Relaxed structures: P21/m HfSe3(10-1) on R-3c InF3(10-14)

2 cells of HfSe3(10-1) on 2 of InF3(10-14), with [010] along [20-2-1]; the film is strained by +3.0% and −1.2% in the plane and −0.2% along its normal. The learned potential PET-MAD placed the film on the substrate, for up to three pairs of terminations. DFT then relaxed up to 6 Å on each side of the interface, with the rest of the substrate held and the rest of the film rigid, and the same atoms of each slab alone.

The interface (84 F, 20 Hf, 28 In and 60 Se atoms), relaxed in r2SCAN+rVV10:
192
Lattice="0 7.6715 0 -10.1654 0 0 0 0 57.6" pbc="T T F"
F -9.049 3.408 6.969
F -3.967 3.408 6.969
F -6.212 7.295 7.007
F -1.129 7.295 7.007
In -10.1 2.79 8.474
In -5.017 2.79 8.474
In -5.146 6.635 8.485
In -0.064 6.635 8.485
F -9.338 0.858 8.603
F -4.255 0.858 8.603
F -5.893 4.696 8.578
F -0.81 4.696 8.578
F -6.725 2.084 9.392
F -1.642 2.084 9.392
F -8.516 5.92 9.391
F -3.433 5.92 9.391
F -9.233 3.143 10.329
F -4.15 3.143 10.329
F -6.007 6.971 10.343
F -0.924 6.971 10.343
F -8.415 0.426 11.32
F -3.332 0.426 11.32
In -7.598 2.33 11.297
In -2.516 2.33 11.297
F -6.835 4.262 11.314
F -1.752 4.262 11.314
In -7.652 6.166 11.299
In -2.569 6.166 11.299
F -5.92 1.588 12.241
F -0.838 1.588 12.241
F -9.328 5.421 12.241
F -4.245 5.421 12.241
F -8.492 2.641 13.155
F -3.409 2.641 13.155
F -6.756 6.476 13.155
F -1.673 6.476 13.155
In -5.083 1.873 14.123
In 0 1.873 14.123
F -5.888 3.791 14.123
F -0.806 3.791 14.123
In -5.083 5.709 14.123
In 0 5.709 14.123
F -9.36 7.627 14.123
F -4.277 7.627 14.123
F -6.756 1.105 15.091
F -1.673 1.105 15.091
F -8.492 4.941 15.091
F -3.409 4.941 15.091
F -9.297 2.172 15.989
F -4.215 2.172 15.989
F -5.951 6.008 15.989
F -0.868 6.008 15.989
In -7.624 1.405 16.957
In -2.541 1.405 16.957
F -6.819 3.323 16.957
F -1.736 3.323 16.957
In -7.624 5.24 16.957
In -2.541 5.24 16.957
F -8.43 7.158 16.957
F -3.347 7.158 16.957
F -5.951 0.637 17.925
F -0.868 0.637 17.925
F -9.297 4.473 17.925
F -4.215 4.473 17.925
F -8.492 1.704 18.824
F -3.409 1.704 18.824
F -6.756 5.54 18.824
F -1.673 5.54 18.824
In -5.083 0.936 19.792
In 0 0.936 19.792
F -5.888 2.854 19.792
F -0.806 2.854 19.792
In -5.083 4.772 19.792
In 0 4.772 19.792
F -9.36 6.69 19.792
F -4.277 6.69 19.792
F -6.756 0.169 20.76
F -1.673 0.169 20.76
F -8.492 4.004 20.76
F -3.409 4.004 20.76
F -4.241 1.314 21.636
F -0.857 5.048 21.645
F -9.298 1.127 21.696
F -5.955 5.044 21.662
F -3.405 6.32 22.39
In -2.568 0.547 22.581
F -6.862 2.329 22.636
F -1.781 2.484 22.576
In -7.61 4.237 22.63
In -2.579 4.429 22.608
F -8.385 6.16 22.634
In -7.599 0.402 22.666
F -1.051 7.038 23.426
F -9.296 3.459 23.564
F -5.906 0.099 23.816
F -4.165 3.865 23.797
F -3.351 1.182 24.369
F -6.742 4.616 24.472
F -1.582 4.606 24.451
F -8.576 0.309 24.559
F -0.852 1.409 25.016
F -3.814 6.296 25.038
In -0.196 3.374 25.346
In -0.174 7.175 25.26
In -4.832 0.45 25.599
In -4.976 4.611 25.583
F -9.541 5.368 25.735
F -5.466 2.501 25.792
F -6.029 6.478 26.189
F -8.948 2.539 26.427
F -1.694 6.743 26.631
F -1.866 3.07 26.693
Se -3.9 0.858 28.043
Se -3.955 4.74 28.047
Se -0.02 1.12 28.37
Se -6.771 2.784 28.444
Se -0.021 4.872 28.476
Se -6.952 6.625 28.5
Hf -2.065 2.834 28.74
Hf -2.042 6.642 28.735
Hf -5.847 0.885 30.167
Hf -5.856 4.728 30.169
Se -1.134 0.782 30.429
Se -1.207 4.656 30.488
Se -7.767 2.831 30.571
Se -7.731 6.672 30.709
Se -4.045 2.798 30.892
Se -4.042 6.639 30.887
Se -5.986 0.885 33.019
Se -5.986 4.721 33.019
Se -2.309 0.856 33.318
Se -2.309 4.692 33.318
Se -8.993 2.759 33.358
Se -8.993 6.595 33.358
Hf -4.201 2.818 33.799
Hf -4.201 6.654 33.799
Hf -7.97 0.873 35.068
Hf -7.97 4.708 35.068
Se -3.181 0.925 35.508
Se -3.181 4.761 35.508
Se -9.864 2.838 35.552
Se -9.864 6.673 35.552
Se -6.185 2.807 35.845
Se -6.185 6.642 35.845
Se -8.127 0.885 37.928
Se -8.127 4.721 37.928
Se -4.45 0.856 38.227
Se -4.45 4.692 38.227
Se -0.968 2.759 38.266
Se -0.968 6.595 38.266
Hf -6.342 2.818 38.707
Hf -6.342 6.654 38.707
Hf -10.111 0.873 39.976
Hf -10.111 4.708 39.976
Se -5.322 0.925 40.416
Se -5.322 4.761 40.416
Se -1.839 2.838 40.46
Se -1.839 6.673 40.46
Se -8.326 2.807 40.754
Se -8.326 6.642 40.754
Se -0.102 0.885 42.836
Se -0.102 4.721 42.836
Se -6.591 0.856 43.135
Se -6.591 4.692 43.135
Se -3.109 2.759 43.175
Se -3.109 6.595 43.175
Hf -8.483 2.818 43.616
Hf -8.483 6.654 43.616
Hf -2.086 0.873 44.885
Hf -2.086 4.708 44.885
Se -7.463 0.925 45.325
Se -7.463 4.761 45.325
Se -3.98 2.838 45.369
Se -3.98 6.673 45.369
Se -0.302 2.807 45.662
Se -0.302 6.642 45.662
Se -2.248 0.883 47.69
Se -2.248 4.719 47.69
Se -8.755 0.873 48.165
Se -5.376 2.798 48.165
Se -8.755 4.709 48.165
Se -5.376 6.634 48.165
Hf -0.505 2.801 48.578
Hf -0.505 6.637 48.578
Hf -4.09 0.886 49.669
Hf -4.09 4.722 49.669
Se -9.727 0.888 50.302
Se -9.727 4.724 50.302
Se -5.954 2.81 50.456
Se -5.954 6.646 50.456
Se -2.477 2.807 50.611
Se -2.477 6.642 50.611

The strained slab of P21/m HfSe3(10-1) alone (20 Hf and 60 Se atoms), relaxed in r2SCAN+rVV10:
80
Lattice="0 7.6715 0 -10.1654 0 0 0 0 35.84" pbc="T T F"
Se -3.867 0.892 6.647
Se -3.867 4.728 6.647
Se -0.393 0.889 6.79
Se -0.393 4.724 6.79
Se -6.752 2.803 6.967
Se -6.752 6.639 6.967
Hf -2.255 2.809 7.597
Hf -2.255 6.645 7.597
Hf -5.821 0.892 8.692
Hf -5.821 4.727 8.692
Se -0.956 0.897 9.086
Se -7.746 2.817 9.1
Se -0.956 4.732 9.086
Se -7.746 6.652 9.1
Se -4.083 2.808 9.581
Se -4.083 6.644 9.581
Se -6.027 0.886 11.601
Se -6.027 4.722 11.601
Se -2.35 0.858 11.901
Se -9.034 2.761 11.94
Se -2.35 4.694 11.901
Se -9.034 6.596 11.94
Hf -4.242 2.819 12.381
Hf -4.242 6.655 12.381
Hf -8.011 0.874 13.65
Hf -8.011 4.71 13.65
Se -3.223 0.926 14.09
Se -9.905 2.839 14.134
Se -3.223 4.762 14.09
Se -9.905 6.675 14.134
Se -6.226 2.808 14.428
Se -6.226 6.644 14.428
Se -8.168 0.886 16.51
Se -8.168 4.722 16.51
Se -4.491 0.858 16.809
Se -1.01 2.761 16.849
Se -4.491 4.694 16.809
Se -1.01 6.596 16.849
Hf -6.383 2.819 17.289
Hf -6.383 6.655 17.289
Hf -10.152 0.874 18.558
Hf -10.152 4.71 18.558
Se -5.363 0.926 18.999
Se -1.88 2.839 19.043
Se -5.363 4.762 18.999
Se -1.88 6.675 19.043
Se -8.367 2.808 19.336
Se -8.367 6.644 19.336
Se -0.144 0.886 21.419
Se -0.144 4.722 21.419
Se -6.632 0.858 21.718
Se -6.632 4.694 21.718
Se -3.15 2.761 21.757
Se -3.15 6.596 21.757
Hf -8.524 2.819 22.198
Hf -8.524 6.655 22.198
Hf -2.127 0.874 23.467
Hf -2.127 4.71 23.467
Se -7.504 0.926 23.907
Se -7.504 4.762 23.907
Se -4.021 2.839 23.951
Se -4.021 6.675 23.951
Se -0.343 2.808 24.245
Se -0.343 6.644 24.245
Se -2.289 0.885 26.272
Se -2.289 4.721 26.272
Se -8.796 0.875 26.747
Se -5.418 2.8 26.748
Se -8.796 4.711 26.747
Se -5.418 6.635 26.748
Hf -0.547 2.803 27.16
Hf -0.547 6.639 27.16
Hf -4.131 0.888 28.251
Hf -4.131 4.724 28.251
Se -9.769 0.89 28.884
Se -9.769 4.726 28.884
Se -5.995 2.811 29.038
Se -5.995 6.647 29.038
Se -2.518 2.808 29.194
Se -2.518 6.644 29.194
